Relaxed structures from a DFT study of a Si vacancy near the interface of Si4O5N2 on Si(001)

They can include metastable forms and reference structures, such as a clean host or a free molecule. Learned potentials proposed many of the starting structures, and made any amorphous part.

A periodic cell (H12N44O108Si307, charge +1, net moment 1 μB), relaxed in HSE06:
471
Lattice="11.5491 11.5491 0 -11.5491 11.5491 0 -0.5436 -0.5228 28.8671" pbc="T T T"
O -0.562 7.115 0.099
O -8.484 11.316 0.134
O 0.536 11.309 0.178
O -0.675 18.736 0.185
O -11.29 11.344 0.342
Si -1.099 11.317 0.384
O 3.372 11.376 0.36
Si -6.878 11.128 0.487
Si 10.172 11.394 0.546
Si -2.229 3.789 0.567
Si 5.007 11.353 0.643
Si 2.224 15.143 0.645
Si -2.273 15.235 0.581
Si 2.228 3.55 0.651
O 5.282 5.989 0.722
Si 4.651 7.484 0.728
Si -7.031 8.141 0.803
Si -6.321 14.723 0.827
Si 5.249 15.21 0.827
Si -1.983 7.352 0.936
Si -2.128 18.895 1.012
Si 2.34 7.544 1.06
Si -9.824 11.375 1.086
Si 1.905 11.356 1.106
Si 2.26 19.141 1.057
O -6.78 9.689 1.343
O -5.979 7.096 1.459
Si -2.016 13.077 1.736
Si -1.773 9.467 1.822
O 5.618 8.133 1.857
Si 9.529 13.324 1.859
Si 9.473 9.505 1.965
Si -6.135 12.738 1.993
Si 1.792 17.073 2.047
Si 1.82 5.495 2.053
Si 5.492 13.257 2.074
Si -6.055 16.652 2.12
Si 1.826 1.829 2.23
Si -2.157 5.479 2.229
Si 1.815 13.392 2.212
Si -2.2 16.936 2.244
Si 5.562 17.155 2.196
Si 5.565 9.712 2.334
Si 1.66 20.977 2.347
Si 1.889 9.425 2.377
Si -3.997 12.008 2.765
Si -3.805 9.615 2.936
Si 7.561 13.311 3.294
Si -0.201 1.865 3.425
Si -0.134 5.542 3.434
Si -0.251 13.371 3.382
Si -0.165 17.081 3.434
Si 3.664 5.517 3.541
Si -4.063 5.662 3.538
Si -0.136 9.449 3.508
Si 7.61 9.583 3.461
Si -4.129 16.872 3.542
Si 3.634 17.083 3.535
Si -0.323 21.002 3.547
Si -7.819 13.236 3.572
Si 3.694 13.298 3.599
Si 3.726 9.56 3.764
Si -8.224 9.481 3.908
Si -3.988 7.787 4.66
Si -4.048 19.022 4.746
Si -0.167 7.5 4.804
Si -0.195 11.454 4.774
Si 7.578 11.482 4.827
Si 11.339 11.457 4.789
Si 7.532 15.22 4.8
Si -0.219 19.031 4.814
Si -0.157 3.703 4.88
Si 3.719 7.497 4.887
Si -7.803 15.188 4.936
Si -0.2 15.224 4.863
Si 3.704 15.218 4.939
Si 3.727 19.007 4.906
Si -7.845 11.452 5.026
Si 3.654 11.472 5.034
Si -4.012 12.53 5.007
Si -4.04 15.009 5.132
Si -2.115 7.631 6.128
Si -2.113 11.607 6.149
Si -2.106 3.73 6.203
Si 1.773 3.674 6.236
Si 1.751 7.537 6.189
Si 5.642 7.555 6.217
Si -5.845 7.653 6.159
Si -9.878 11.414 6.223
Si 1.67 11.456 6.238
Si 5.657 11.455 6.229
Si 9.466 11.48 6.213
Si -5.854 11.582 6.233
Si 1.735 15.229 6.232
Si 5.654 15.256 6.234
Si -2.142 19.081 6.175
Si 1.705 19.115 6.195
Si -2.054 15.299 6.332
Si -5.969 15.28 6.398
Si -5.875 5.691 7.53
Si -2.122 5.696 7.528
Si 1.72 9.496 7.521
Si 9.443 9.505 7.514
Si -5.887 9.583 7.522
Si -2.128 9.598 7.465
Si 1.714 21.044 7.549
Si -2.088 1.821 7.599
Si 1.74 1.774 7.606
Si 1.76 5.635 7.58
Si 5.622 9.506 7.553
Si 1.735 13.338 7.623
Si 5.638 13.344 7.605
Si -2.09 17.239 7.634
Si 1.756 17.184 7.574
Si 5.613 5.695 7.654
Si -5.989 13.365 7.724
Si -2.02 13.378 7.679
Si -7.871 9.548 8.848
Si -4.001 5.671 8.94
Si -0.188 5.668 8.914
Si -3.994 9.538 8.91
Si 3.651 9.521 8.871
Si 7.54 9.514 8.917
Si -0.198 9.552 8.867
Si 3.692 13.326 8.925
Si 3.72 17.224 8.896
Si -0.192 21.063 8.912
Si -0.172 1.786 8.96
Si 3.667 5.677 8.979
Si -7.92 13.323 9.007
Si -4.002 13.333 8.975
Si 7.541 13.334 8.959
Si -0.125 13.35 9.033
Si -4.01 17.209 8.994
Si -0.153 17.231 8.975
Si -7.87 7.64 10.234
Si -0.178 7.64 10.242
Si 3.701 15.262 10.248
Si -0.17 -0.14 10.326
Si -4.02 3.718 10.27
Si -0.164 3.724 10.28
Si 3.665 3.715 10.306
Si -4.01 7.62 10.271
Si 3.644 7.645 10.285
Si 7.535 7.618 10.304
Si -7.899 11.389 10.32
Si -4.016 11.417 10.344
Si -0.147 11.401 10.344
Si 3.669 11.404 10.287
Si 7.529 11.412 10.329
Si -4.02 15.255 10.304
Si -0.14 15.285 10.33
Si -0.151 19.182 10.302
Si -2.101 3.668 11.603
Si -2.078 7.639 11.616
Si -5.957 7.691 11.6
Si 5.58 7.693 11.622
Si -2.095 15.22 11.629
Si -5.95 15.255 11.644
Si 5.608 15.263 11.622
Si -2.078 19.187 11.642
Si 1.755 3.695 11.659
Si 1.726 7.61 11.659
Si -9.792 11.39 11.712
Si -5.979 11.409 11.676
Si -2.079 11.416 11.695
Si 1.785 11.397 11.706
Si 5.57 11.41 11.667
Si 9.459 11.416 11.69
Si 1.804 15.246 11.651
Si 1.775 19.153 11.66
Si -2.056 5.641 12.823
Si -6.005 5.723 12.835
Si 5.539 5.721 12.847
Si -2.058 17.191 12.846
Si 1.744 5.631 12.965
Si -5.982 13.329 13.026
Si 5.57 13.335 13.012
Si 1.778 17.176 12.966
Si -2.101 1.789 13.051
Si 1.744 1.78 13.066
Si -9.741 9.483 13.104
Si -5.928 9.543 13.117
Si -2.094 9.514 13.079
Si 1.807 9.49 13.101
Si 9.453 9.52 13.088
Si 5.618 9.551 13.123
Si -2.092 13.334 13.062
Si 1.763 13.332 13.063
Si -4.023 5.795 14.02
Si -4.03 17.345 14.034
Si -0.217 5.466 14.249
Si -0.198 17.012 14.244
Si 3.692 5.7 14.3
Si 3.712 17.249 14.309
Si -0.184 1.727 14.441
Si -0.15 9.444 14.407
Si -4.06 13.291 14.381
Si -0.17 13.281 14.442
Si 7.485 13.297 14.374
Si -7.875 13.382 14.437
Si 3.685 13.383 14.438
Si -0.15 20.983 14.411
Si -7.828 9.478 14.535
Si 3.718 9.477 14.539
Si -3.988 9.642 14.514
Si 7.557 9.648 14.523
Si -4.219 3.884 15.271
Si -4.219 15.428 15.275
Si -0.121 7.385 15.529
Si -0.122 18.925 15.535
Si -4.013 7.558 15.572
Si 7.53 7.561 15.582
Si 3.606 3.833 15.733
Si 3.613 15.38 15.74
Si -0.267 3.635 15.827
Si -11.738 11.332 15.809
Si -0.184 11.337 15.812
Si -7.817 11.469 15.815
Si 3.734 11.471 15.82
Si -0.26 15.186 15.83
Si -7.802 7.488 15.875
Si 3.742 7.485 15.871
Si -3.929 11.551 16.057
Si 7.615 11.563 16.059
Si -2.486 3.874 16.738
Si -2.485 15.421 16.742
Si -2.062 7.094 16.764
Si -5.927 16.006 16.785
Si 5.625 16.01 16.787
Si -2.068 18.636 16.768
Si -5.756 6.809 16.937
Si 5.785 6.807 16.94
Si 1.693 6.889 16.92
Si 1.697 18.432 16.921
Si -9.805 11.752 17.015
Si 1.747 11.756 17.023
H -9.826 13.251 17.008
H 1.724 13.255 17.017
Si 1.702 4.384 17.057
Si 1.706 15.933 17.063
Si -5.977 11.519 17.309
Si 5.571 11.533 17.32
N -2.254 5.441 17.397
N -2.265 16.986 17.409
Si -1.874 11.52 17.476
Si 9.67 11.523 17.473
O -3.258 2.771 17.761
O -3.256 14.313 17.759
O 1.387 7.854 18.219
O -6.195 10.12 18.199
O 5.36 10.137 18.215
O 1.385 19.384 18.227
O -5.514 15.5 18.326
O 6.041 15.513 18.33
N -1.784 7.644 18.401
O -2.084 10.237 18.445
O 9.45 10.242 18.443
N -5.907 12.9 18.423
N 5.636 12.915 18.434
N -1.804 19.194 18.402
O -1.314 1.121 18.535
O 1.989 3.707 18.533
O -5.239 6.984 18.487
O 6.284 6.988 18.495
O -1.314 12.666 18.54
O 1.984 15.27 18.548
Si -4.653 14.149 18.595
Si 6.896 14.159 18.601
Si -1.839 6.018 18.931
Si -1.865 17.571 18.945
Si -9.706 11.502 19.349
O -0.404 5.458 19.433
Si -2.161 8.945 19.412
Si 1.844 11.511 19.36
Si -2.181 20.498 19.409
Si -7.125 9.944 19.544
O -0.435 17.014 19.46
O -8.134 8.671 19.561
O 3.42 8.685 19.557
Si 4.426 9.96 19.555
N -7.991 11.449 19.602
N 3.557 11.464 19.616
Si 1.816 8.384 19.678
Si 1.809 19.924 19.681
Si -7.012 12.871 19.787
Si 4.531 12.89 19.802
N 1.045 1.491 19.937
Si -4.395 7.061 19.871
N 1.042 13.047 19.944
Si -4.423 18.625 19.88
Si -0.679 1.319 20.034
Si 1.926 3.039 20.014
N -3.743 8.666 20.014
N 7.788 8.677 20.017
N -10.362 9.992 20.034
N 1.194 9.999 20.048
Si -0.681 12.869 20.039
Si 1.914 14.601 20.029
N -3.051 5.922 20.108
O -4.148 13.854 20.093
O 7.404 13.861 20.099
N -3.082 17.486 20.119
N -8.071 14.065 20.57
N 3.469 14.083 20.586
O 1.366 7.107 20.662
O -1.167 9.032 20.742
O 1.345 18.661 20.677
O -1.181 20.578 20.734
Si 0.457 5.707 20.79
O -6.138 9.705 20.799
O 5.402 9.72 20.818
O -3.994 11.239 20.828
O 7.545 11.248 20.839
Si 0.427 17.266 20.815
O -1.395 2.481 20.912
O 1.335 4.302 20.948
H -5.396 6.824 20.913
H 6.124 6.851 20.924
O -0.927 11.541 20.915
O 10.617 11.537 20.901
O -1.404 14.036 20.905
O 1.305 15.858 20.963
Si -4.539 9.735 21.069
Si 7.003 9.744 21.084
Si -0.092 10.19 21.177
Si -4.507 12.73 21.228
Si 7.038 12.741 21.236
Si -0.101 21.733 21.159
N -6.187 12.706 21.334
N 5.359 12.731 21.348
Si -2.519 5.635 21.709
Si -2.557 17.197 21.723
N -0.786 5.86 22.001
N -0.825 17.434 22.023
H -8.652 12.045 22.072
H 2.9 12.064 22.095
Si -7.678 13.14 22.067
Si 3.869 13.163 22.086
O -2.904 4.15 22.211
O -2.925 15.7 22.204
Si -2.297 2.661 22.27
Si -2.304 14.216 22.263
O -3.567 13.208 22.45
O -3.439 6.676 22.538
O 7.98 13.214 22.456
O -4.257 9.242 22.599
O 7.292 9.25 22.612
O -3.486 18.227 22.56
O -11.014 10.335 22.651
O 0.543 10.348 22.673
O -5.912 7.365 23.317
Si -4.33 7.78 23.29
Si 7.199 7.798 23.325
O 5.612 7.419 23.385
O -1.402 2.419 23.586
O -7.611 13.554 23.645
O -1.395 13.985 23.572
H 1.334 4.753 23.651
Si -0.566 6.128 23.689
O 3.933 13.581 23.665
H 1.185 16.227 23.714
Si -0.634 17.688 23.717
O -0.716 7.709 24.046
Si -10.572 10.847 24.148
O -0.8 19.256 24.122
Si 0.995 10.867 24.169
H -4.502 4.377 24.291
N 0.883 5.414 24.267
O -8.346 7.994 24.287
H -4.489 15.898 24.329
N 0.803 16.961 24.293
O -1.884 5.513 24.427
O 3.217 8.072 24.367
O -9.076 11.463 24.357
O 2.489 11.483 24.386
O -1.947 17.049 24.439
O -0.002 0.487 24.612
Si -6.852 7.446 24.628
O 0.023 12.07 24.622
Si 4.691 7.485 24.713
Si -1.099 1.611 24.946
N -3.726 7.703 24.893
Si -7.985 12.543 24.904
Si 3.566 12.576 24.933
Si -1.102 13.174 24.933
N -3.749 19.271 24.931
N -4.428 4.917 25.141
N 0.874 9.462 25.14
N 0.852 20.981 25.101
N -4.459 16.469 25.16
Si -3.157 6.051 25.274
Si -0.645 8.714 25.317
O 4.624 17.53 25.347
Si -3.193 17.608 25.309
O 4.592 5.991 25.378
O -1.79 9.849 25.362
O -6.665 11.745 25.401
O 4.888 11.786 25.433
Si -0.665 20.262 25.391
O 9.768 9.867 25.531
O -2.393 12.405 25.541
Si 2.164 19.972 25.48
Si 2.183 8.466 25.572
O 9.168 12.421 25.604
N -6.182 8.559 25.752
Si 1.366 5.49 25.922
N 5.351 8.578 25.866
Si 1.302 17.042 25.938
O -0.573 2.684 26.018
Si -4.509 8.762 26.015
N -4.304 10.483 26.046
N 7.233 10.522 26.041
O -0.613 14.253 26.022
Si -5.796 5.111 26.145
Si 7.031 8.798 26.056
O -8.504 13.452 26.138
O 1.791 7.024 26.204
Si -2.665 10.948 26.187
O 3.04 13.475 26.177
Si -5.826 16.652 26.161
O 1.753 18.571 26.178
Si 8.855 10.986 26.278
O 2.464 15.988 26.316
O 2.496 4.425 26.384
O -8.611 9.294 26.578
Si -5.675 11.377 26.647
O -0.683 7.864 26.69
O 2.934 9.307 26.719
Si 5.889 11.432 26.672
N 5.103 15.192 26.746
N -6.444 15.172 26.792
O -0.67 19.415 26.768
N 0.004 5.183 26.927
N -2.68 6.107 26.9
N -2.695 17.662 26.935
Si -8.137 14.789 27.012
Si 3.404 14.853 26.985
N -0.024 16.739 27.012
Si -7.126 8.989 27.09
Si 4.436 9.048 27.229
Si -0.376 3.563 27.345
O -5.133 12.752 27.31
Si -1.077 6.434 27.356
O 6.373 12.811 27.379
Si -0.402 15.095 27.373
O -5.267 17.531 27.418
Si -1.111 18.001 27.438
O -5.247 5.914 27.466
O -4.148 8.293 27.533
O 7.445 8.335 27.565
N -6.551 10.43 27.845
O -2.237 10.925 27.751
Si -3.91 6.722 27.93
N 5.095 10.495 27.907
O 9.111 11.027 27.884
Si -5.469 14.233 27.906
Si 6.083 14.321 27.918
Si -3.938 18.295 27.939
O -7.225 7.736 28.102
O 0.782 2.827 28.183
O 0.795 14.371 28.171
O 4.382 7.832 28.275
O -4.039 3.352 28.405
O -1.583 3.568 28.393
O -4.08 14.878 28.424
O -1.601 15.009 28.431
H 1.293 7.233 28.56
H 1.214 18.848 28.557
N -8.323 14.498 28.742
N 3.225 14.739 28.735

A periodic cell (H12N44O108Si307), relaxed in HSE06:
471
Lattice="11.5491 11.5491 0 -11.5491 11.5491 0 -0.5436 -0.5228 28.8671" pbc="T T T"
O 0.586 11.355 0.093
O -0.703 7.397 0.174
O -0.624 18.771 0.178
O -8.312 11.071 0.255
Si -1.046 11.451 0.316
O -11.172 11.254 0.39
O 3.398 11.353 0.364
Si -6.685 11.101 0.497
Si -2.248 3.853 0.602
Si 10.284 11.378 0.562
Si 2.218 15.162 0.648
Si -2.234 15.286 0.559
Si 2.229 3.529 0.663
O 5.213 5.966 0.697
Si 4.621 7.479 0.715
Si 5.029 11.333 0.659
Si -6.92 8.07 0.76
Si -6.325 14.663 0.833
Si 5.23 15.159 0.823
Si -2.158 7.569 1.013
Si -2.071 18.93 1.021
Si 2.307 7.549 1.074
Si 1.914 11.369 1.074
Si 2.343 19.199 1.106
Si -9.704 11.266 1.154
O -5.897 6.963 1.34
O -6.267 9.568 1.308
Si -1.957 13.176 1.7
O 5.615 8.101 1.835
Si -2.053 9.843 1.825
Si 9.593 13.338 1.851
Si -5.957 12.678 2.021
Si -1.982 21.063 2.009
Si 1.807 5.482 2.059
Si 5.519 13.221 2.08
Si -6.077 16.628 2.089
Si 1.833 17.102 2.054
Si -2.205 5.589 2.224
Si -9.622 13.322 2.218
Si 1.848 13.396 2.207
Si -2.166 16.965 2.231
Si 5.551 17.071 2.189
Si 5.564 9.676 2.332
Si 1.787 9.443 2.353
Si 1.884 20.97 2.523
Si -3.789 11.655 2.617
Si -5.502 9.689 3.148
Si 7.601 13.257 3.281
Si -0.129 1.844 3.415
Si -0.168 5.572 3.414
Si -0.29 9.537 3.446
Si -0.217 13.398 3.357
Si -0.142 17.1 3.436
Si 3.656 5.48 3.539
Si 7.631 9.544 3.453
Si -4.125 16.843 3.492
Si -4.11 5.571 3.555
Si -7.723 13.136 3.595
Si 3.718 13.279 3.599
Si 3.646 17.108 3.571
Si -0.194 20.987 3.579
Si 3.668 9.536 3.725
Si -7.777 9.431 3.915
Si -4.281 7.696 4.593
Si -0.268 7.558 4.742
Si -4.07 18.981 4.728
Si -0.154 3.706 4.848
Si 7.582 11.437 4.823
Si -0.197 11.488 4.772
Si 11.364 11.451 4.808
Si 7.529 15.143 4.801
Si -0.23 19.019 4.849
Si 3.671 7.477 4.864
Si -3.981 12.357 4.858
Si -7.787 15.13 4.913
Si -0.176 15.228 4.85
Si 3.708 15.204 4.931
Si 3.65 11.44 5.018
Si -4.022 14.901 5.011
Si 3.615 18.971 5.034
Si -7.89 11.399 5.107
Si -2.27 7.646 6.01
Si 1.677 7.545 6.14
Si -2.118 11.591 6.146
Si -2.104 3.702 6.185
Si 1.774 3.656 6.211
Si -5.95 7.526 6.25
Si 5.609 7.524 6.189
Si 1.669 11.445 6.227
Si 5.652 11.414 6.216
Si -5.842 11.528 6.201
Si 9.47 11.457 6.204
Si 1.74 15.217 6.237
Si 5.648 15.206 6.24
Si -2.173 19.055 6.168
Si -9.887 11.429 6.274
Si -5.927 15.218 6.337
Si -2.072 15.259 6.275
Si 1.648 19.047 6.273
Si -2.166 9.567 7.425
Si 1.731 5.631 7.533
Si -2.173 5.706 7.46
Si -5.906 9.53 7.517
Si 1.7 9.481 7.502
Si 5.61 9.469 7.54
Si 9.431 9.48 7.51
Si 1.717 1.78 7.625
Si 5.612 5.643 7.604
Si 1.731 13.32 7.616
Si 5.625 13.298 7.603
Si 9.459 13.349 7.593
Si 1.714 17.137 7.625
Si 5.638 17.15 7.596
Si -2.118 17.194 7.606
Si 1.694 21.024 7.561
Si -5.954 13.32 7.69
Si -2.035 13.365 7.662
Si -7.886 9.523 8.849
Si -0.228 9.52 8.835
Si -4.006 5.634 8.943
Si 3.654 5.65 8.927
Si -0.227 5.661 8.863
Si -4.012 9.514 8.898
Si 3.635 9.494 8.853
Si 7.527 9.491 8.908
Si 3.681 13.298 8.926
Si 3.682 17.171 8.938
Si -0.208 21.04 8.918
Si -0.188 1.78 8.972
Si -7.905 13.3 8.973
Si -4.001 13.318 8.976
Si -0.139 13.328 9.018
Si 7.535 13.309 8.95
Si -4.03 17.183 8.975
Si -0.199 17.175 8.99
Si -7.882 7.614 10.238
Si -0.191 7.616 10.217
Si -0.184 -0.158 10.326
Si -4.023 3.688 10.273
Si -0.195 3.726 10.264
Si 3.659 3.695 10.273
Si -4.016 7.596 10.261
Si 3.641 7.612 10.255
Si 7.526 7.592 10.29
Si -7.906 11.373 10.307
Si -4.025 11.394 10.334
Si -0.17 11.372 10.319
Si 3.655 11.374 10.279
Si 7.518 11.389 10.322
Si -4.034 15.238 10.301
Si -0.169 15.244 10.344
Si 3.679 15.219 10.275
Si -0.172 19.149 10.296
Si -2.112 3.651 11.61
Si 1.742 3.681 11.627
Si -2.085 7.617 11.603
Si 1.72 7.582 11.631
Si -5.963 7.671 11.595
Si 5.57 7.672 11.605
Si -5.968 15.243 11.632
Si -2.118 15.194 11.639
Si 5.601 15.241 11.625
Si -2.092 19.165 11.638
Si -9.799 11.375 11.701
Si -5.988 11.393 11.668
Si -2.09 11.394 11.687
Si 1.765 11.37 11.689
Si 5.559 11.392 11.659
Si 9.447 11.397 11.689
Si 1.78 15.213 11.664
Si 1.759 19.129 11.654
Si -2.066 5.627 12.823
Si -6.009 5.706 12.834
Si 5.531 5.706 12.839
Si -2.067 17.171 12.847
Si 1.739 5.61 12.947
Si 1.733 1.769 13.048
Si -5.994 13.315 13.016
Si 5.564 13.314 13.011
Si 1.768 17.155 12.965
Si -2.107 1.769 13.051
Si -9.749 9.466 13.094
Si -5.934 9.526 13.109
Si -2.099 9.492 13.069
Si 1.799 9.463 13.081
Si 5.61 9.53 13.111
Si 9.443 9.501 13.084
Si -2.109 13.308 13.064
Si 1.745 13.3 13.064
Si -4.03 5.784 14.022
Si -4.04 17.332 14.03
Si -0.219 5.45 14.239
Si -0.206 17 14.245
Si 3.683 5.686 14.29
Si 3.705 17.234 14.306
Si -0.188 1.713 14.435
Si -0.154 9.422 14.394
Si -4.076 13.276 14.378
Si -0.185 13.261 14.443
Si 7.479 13.284 14.375
Si -7.887 13.371 14.426
Si 3.675 13.364 14.433
Si -0.157 20.971 14.405
Si -7.835 9.462 14.528
Si 3.71 9.46 14.525
Si -3.992 9.624 14.507
Si 7.548 9.634 14.517
Si -4.221 3.873 15.272
Si -4.223 15.416 15.273
Si -0.123 7.368 15.524
Si -0.125 18.916 15.533
Si -4.015 7.544 15.577
Si 7.525 7.549 15.579
Si 3.601 3.821 15.726
Si 3.608 15.365 15.736
Si -0.27 3.622 15.819
Si -11.738 11.321 15.806
Si -0.186 11.313 15.804
Si -7.822 11.457 15.807
Si 3.733 11.453 15.813
Si -0.264 15.173 15.828
Si -7.804 7.475 15.874
Si 3.737 7.471 15.863
Si -3.934 11.534 16.049
Si 7.614 11.549 16.055
Si -2.485 3.865 16.737
Si -2.486 15.417 16.738
Si -2.06 7.081 16.766
Si -5.932 15.995 16.781
Si 5.621 15.997 16.785
Si -2.071 18.632 16.766
Si -5.757 6.796 16.942
Si 5.781 6.797 16.939
Si 1.692 6.878 16.917
Si 1.693 18.428 16.921
Si 1.698 4.374 17.049
Si -9.806 11.74 17.016
Si 1.745 11.741 17.015
H -9.827 13.239 17.011
H 1.721 13.241 17.006
Si 1.703 15.925 17.058
Si -5.978 11.506 17.301
Si 5.571 11.522 17.316
N -2.245 5.428 17.406
N -2.268 16.982 17.41
Si -1.874 11.504 17.465
Si 9.674 11.523 17.471
O -3.258 2.762 17.758
O -3.255 14.307 17.753
O 1.392 7.837 18.224
O -6.2 10.111 18.197
O 5.36 10.128 18.214
O 1.385 19.384 18.227
O -5.518 15.49 18.322
O 6.038 15.502 18.33
N -1.776 7.634 18.403
O -2.086 10.228 18.444
O 9.459 10.244 18.447
N -5.902 12.888 18.415
N 5.638 12.905 18.43
N -1.804 19.193 18.401
O -1.31 1.129 18.526
O 1.983 3.704 18.53
O -5.233 6.965 18.493
O 6.281 6.984 18.495
O -1.307 12.653 18.522
O 1.985 15.266 18.544
Si -4.652 14.142 18.586
Si 6.896 14.151 18.597
Si -1.829 6.009 18.938
Si -1.866 17.57 18.944
Si -2.157 8.937 19.412
Si -9.704 11.498 19.352
Si 1.847 11.504 19.351
Si -2.177 20.498 19.41
O -0.399 5.455 19.456
Si -7.124 9.939 19.544
O -0.436 17.013 19.459
O -8.136 8.668 19.567
O 3.422 8.679 19.56
Si 4.427 9.955 19.555
N -7.989 11.444 19.604
N 3.559 11.459 19.614
Si 1.818 8.377 19.679
Si 1.807 19.922 19.684
Si -7.005 12.865 19.78
Si 4.534 12.884 19.797
N 1.047 1.489 19.94
Si -4.386 7.05 19.876
N 1.046 13.043 19.934
Si -4.423 18.628 19.877
Si -0.679 1.325 20.028
Si 1.931 3.037 20.01
N -3.739 8.658 20.012
N 7.79 8.68 20.015
N -10.361 9.992 20.045
N 1.195 9.994 20.041
Si -0.677 12.866 20.02
Si 1.917 14.597 20.024
N -3.036 5.917 20.119
O -4.144 13.851 20.084
O 7.408 13.859 20.095
N -3.081 17.492 20.12
N -8.062 14.066 20.555
N 3.473 14.08 20.581
O 1.372 7.106 20.673
O -1.164 9.033 20.743
O 1.346 18.657 20.678
O -1.179 20.581 20.74
Si 0.468 5.702 20.81
O -6.133 9.701 20.796
O 5.405 9.719 20.817
O -3.99 11.236 20.819
O 7.55 11.248 20.839
Si 0.428 17.262 20.813
O -1.388 2.484 20.921
H -5.384 6.812 20.92
H 6.126 6.857 20.925
O -0.924 11.544 20.906
O 10.6 11.538 20.879
O -1.404 14.043 20.87
O 1.348 4.298 20.952
O 1.306 15.853 20.96
Si -4.533 9.733 21.064
Si 7.005 9.745 21.083
Si -0.087 10.193 21.173
Si -4.496 12.73 21.222
Si 7.044 12.742 21.235
Si -0.106 21.747 21.163
N -6.176 12.709 21.328
N 5.364 12.729 21.343
Si -2.5 5.634 21.722
Si -2.556 17.204 21.723
N -0.767 5.849 22.034
N -0.823 17.436 22.021
H -8.637 12.058 22.072
H 2.902 12.073 22.094
Si -7.666 13.155 22.056
Si 3.877 13.165 22.083
O -2.894 4.152 22.227
Si -2.29 14.226 22.237
O -2.925 15.704 22.192
Si -2.288 2.662 22.282
O -3.544 13.208 22.435
O -3.413 6.686 22.541
O 7.987 13.215 22.456
O -4.245 9.248 22.595
O 7.294 9.254 22.612
O -3.483 18.233 22.564
O -11.031 10.404 22.655
O 0.556 10.36 22.664
O -5.888 7.361 23.301
Si -4.309 7.785 23.289
Si 7.206 7.806 23.333
O 5.621 7.422 23.4
O -1.349 14.018 23.526
O -1.399 2.426 23.602
O -7.601 13.591 23.626
Si -0.561 6.136 23.727
O 3.959 13.582 23.661
H 1.198 16.246 23.707
Si -0.623 17.701 23.714
H 1.315 4.729 23.775
O -0.699 7.724 24.053
O -0.786 19.272 24.106
O -8.332 8.013 24.25
Si -10.568 10.898 24.154
Si 1.017 10.886 24.157
H -4.461 4.392 24.324
O -9.065 11.504 24.348
N 0.826 16.99 24.28
N 0.868 5.425 24.353
O 3.229 8.08 24.384
O 2.519 11.484 24.376
H -4.484 15.917 24.361
O -1.936 17.066 24.442
O -1.883 5.536 24.469
Si -6.841 7.46 24.601
O 0.062 12.106 24.597
O 0.032 0.547 24.666
Si 4.706 7.499 24.733
N -3.709 7.727 24.893
Si -7.977 12.589 24.892
Si 3.59 12.58 24.931
Si -1.063 13.216 24.895
N -3.732 19.291 24.935
Si -1.082 1.665 24.989
N 0.888 9.488 25.135
N 0.863 21.009 25.072
N -4.416 4.944 25.168
N -4.445 16.492 25.189
O -6.924 6 25.328
Si -3.149 6.082 25.318
Si -0.635 8.747 25.31
O -1.771 9.893 25.306
Si -3.175 17.63 25.322
O 4.606 6.013 25.412
Si -9.367 8.459 25.443
O -6.654 11.795 25.388
O 4.911 11.796 25.446
Si -0.649 20.286 25.369
O 9.787 9.896 25.493
O -2.373 12.454 25.464
Si 2.197 8.502 25.582
N -6.172 8.592 25.707
O 9.203 12.454 25.658
N 5.373 8.6 25.872
Si 1.332 17.078 25.924
O -0.591 2.788 26.034
Si 1.342 5.547 26.01
Si -4.5 8.807 25.984
N -4.278 10.527 25.99
O -0.566 14.292 25.982
Si -5.802 5.133 26.144
Si 7.054 8.819 26.067
N 7.272 10.544 26.067
Si -2.639 11.002 26.127
O -8.505 13.51 26.112
O 1.791 7.079 26.244
O 3.049 13.489 26.16
Si -5.809 16.678 26.198
O 1.79 18.609 26.157
Si 8.9 10.998 26.298
O 2.48 16.008 26.307
O 2.471 4.471 26.466
O -8.589 9.366 26.512
Si -5.634 11.425 26.61
O -0.701 7.928 26.697
O 2.96 9.358 26.708
Si 5.916 11.445 26.686
N 5.108 15.21 26.748
N -6.444 15.204 26.819
O -0.644 19.449 26.75
N -2.667 17.701 26.94
N -0.016 5.279 27.046
N -2.7 6.164 26.953
Si -7.117 9.04 27.037
Si -8.137 14.818 27.033
Si 3.409 14.862 26.98
N 0.007 16.781 26.99
Si 4.451 9.065 27.235
O -5.093 12.794 27.278
Si -0.391 15.139 27.34
Si -0.394 3.634 27.392
Si -1.119 6.546 27.449
O 6.399 12.83 27.377
Si -1.078 18.037 27.433
O -5.283 5.965 27.456
O -4.18 8.353 27.512
O -5.238 17.555 27.451
O 7.465 8.358 27.575
O -2.196 11.018 27.679
N -6.489 10.452 27.798
Si -3.963 6.786 27.945
N 5.125 10.5 27.919
O 9.229 10.992 27.891
Si -5.464 14.251 27.924
Si 6.084 14.333 27.924
Si -3.902 18.323 27.959
O -7.262 7.791 28.053
O 0.751 2.849 28.208
O 0.761 14.403 28.189
O 4.356 7.834 28.262
O -1.645 15.103 28.323
O -4.053 3.382 28.427
O -1.605 3.637 28.427
O -4.101 14.917 28.47
H 1.256 7.197 28.569
H 1.3 18.923 28.606
N -8.328 14.453 28.742
N 3.215 14.723 28.72
